Relaxed crystal structures

K2NaFeF6 (Fm-3m), relaxed in r2SCAN:
{"group": "Fm-3m", "cell": {"a": 8.287}, "sites": [["K", "8c", 0.25, 0.25, 0.25], ["Na", "4a", 0, 0, 0], ["Fe", "4b", 0.5, 0.5, 0.5], ["F", "24e", 0.2667, 0, 0]]}

K2ReF6 (Fm-3m), relaxed in r2SCAN:
{"group": "Fm-3m", "cell": {"a": 8.347}, "sites": [["K", "8c", 0.25, 0.25, 0.25], ["Re", "4b", 0.5, 0.5, 0.5], ["F", "24e", 0.2657, 0, 0]]}

K2CuFeF6 (Fm-3m), relaxed in r2SCAN:
{"group": "Fm-3m", "cell": {"a": 8.188}, "sites": [["K", "8c", 0.25, 0.25, 0.25], ["Cu", "4a", 0, 0, 0], ["Fe", "4b", 0.5, 0.5, 0.5], ["F", "24e", 0.2604, 0, 0]]}

K2ZnPdF6 (Fm-3m), relaxed in r2SCAN:
{"group": "Fm-3m", "cell": {"a": 8.327}, "sites": [["K", "8c", 0.25, 0.25, 0.25], ["Zn", "4a", 0, 0, 0], ["Pd", "4b", 0.5, 0.5, 0.5], ["F", "24e", 0.2408, 0, 0]]}

K2HgPdF6 (Fm-3m), relaxed in r2SCAN:
{"group": "Fm-3m", "cell": {"a": 8.794}, "sites": [["K", "8c", 0.25, 0.25, 0.25], ["Hg", "4a", 0, 0, 0], ["Pd", "4b", 0.5, 0.5, 0.5], ["F", "24e", 0.2569, 0, 0]]}

K2HgNiF6 (Fm-3m), relaxed in r2SCAN:
{"group": "Fm-3m", "cell": {"a": 8.5}, "sites": [["K", "8c", 0.25, 0.25, 0.25], ["Hg", "4a", 0, 0, 0], ["Ni", "4b", 0.5, 0.5, 0.5], ["F", "24e", 0.2665, 0, 0]]}

K2CdPdF6 (Fm-3m), relaxed in r2SCAN:
{"group": "Fm-3m", "cell": {"a": 8.674}, "sites": [["K", "8c", 0.25, 0.25, 0.25], ["Cd", "4a", 0, 0, 0], ["Pd", "4b", 0.5, 0.5, 0.5], ["F", "24e", 0.252, 0, 0]]}

K2ZnPtF6 (Fm-3m), relaxed in r2SCAN:
{"group": "Fm-3m", "cell": {"a": 8.412}, "sites": [["K", "8c", 0.25, 0.25, 0.25], ["Zn", "4a", 0, 0, 0], ["Pt", "4b", 0.5, 0.5, 0.5], ["F", "24e", 0.2382, 0, 0]]}

K2PbPdF6 (Fm-3m), relaxed in r2SCAN:
{"group": "Fm-3m", "cell": {"a": 9.048}, "sites": [["K", "8c", 0.25, 0.25, 0.25], ["Pb", "4a", 0, 0, 0], ["Pd", "4b", 0.5, 0.5, 0.5], ["F", "24e", 0.2616, 0, 0]]}

K2HgPdF6 (Fm-3m), relaxed in HSE06:
{"group": "Fm-3m", "cell": {"a": 8.839}, "sites": [["K", "8c", 0.25, 0.25, 0.25], ["Hg", "4a", 0, 0, 0], ["Pd", "4b", 0.5, 0.5, 0.5], ["F", "24e", 0.2565, 0, 0]]}

K2HgMnF6 (Fm-3m), relaxed in r2SCAN:
{"group": "Fm-3m", "cell": {"a": 8.683}, "sites": [["K", "8c", 0.25, 0.25, 0.25], ["Hg", "4a", 0, 0, 0], ["Mn", "4b", 0.5, 0.5, 0.5], ["F", "24e", 0.2645, 0, 0]]}

K2HgCoF6 (C2/m), relaxed in r2SCAN:
{"group": "C2/m", "cell": {"a": 10.307, "b": 5.96, "c": 6.08, "beta": 124.87}, "sites": [["K", "4i", 0.2457, 0, 0.738], ["Hg", "2a", 0, 0, 0], ["Co", "2d", 0, 0.5, 0.5], ["F", "4i", 0.2668, 0, 0.195], ["F", "8j", 0.0419, 0.2624, 0.3111]]}

K2HgPdF6 (R-3), relaxed in r2SCAN:
{"group": "R-3", "cell": {"a": 6.247, "c": 14.501}, "sites": [["K", "6c", 0, 0, 0.2554], ["Hg", "3a", 0, 0, 0], ["Pd", "3b", 0, 0, 0.5], ["F", "18f", 0.0143, 0.4304, 0.2499]]}
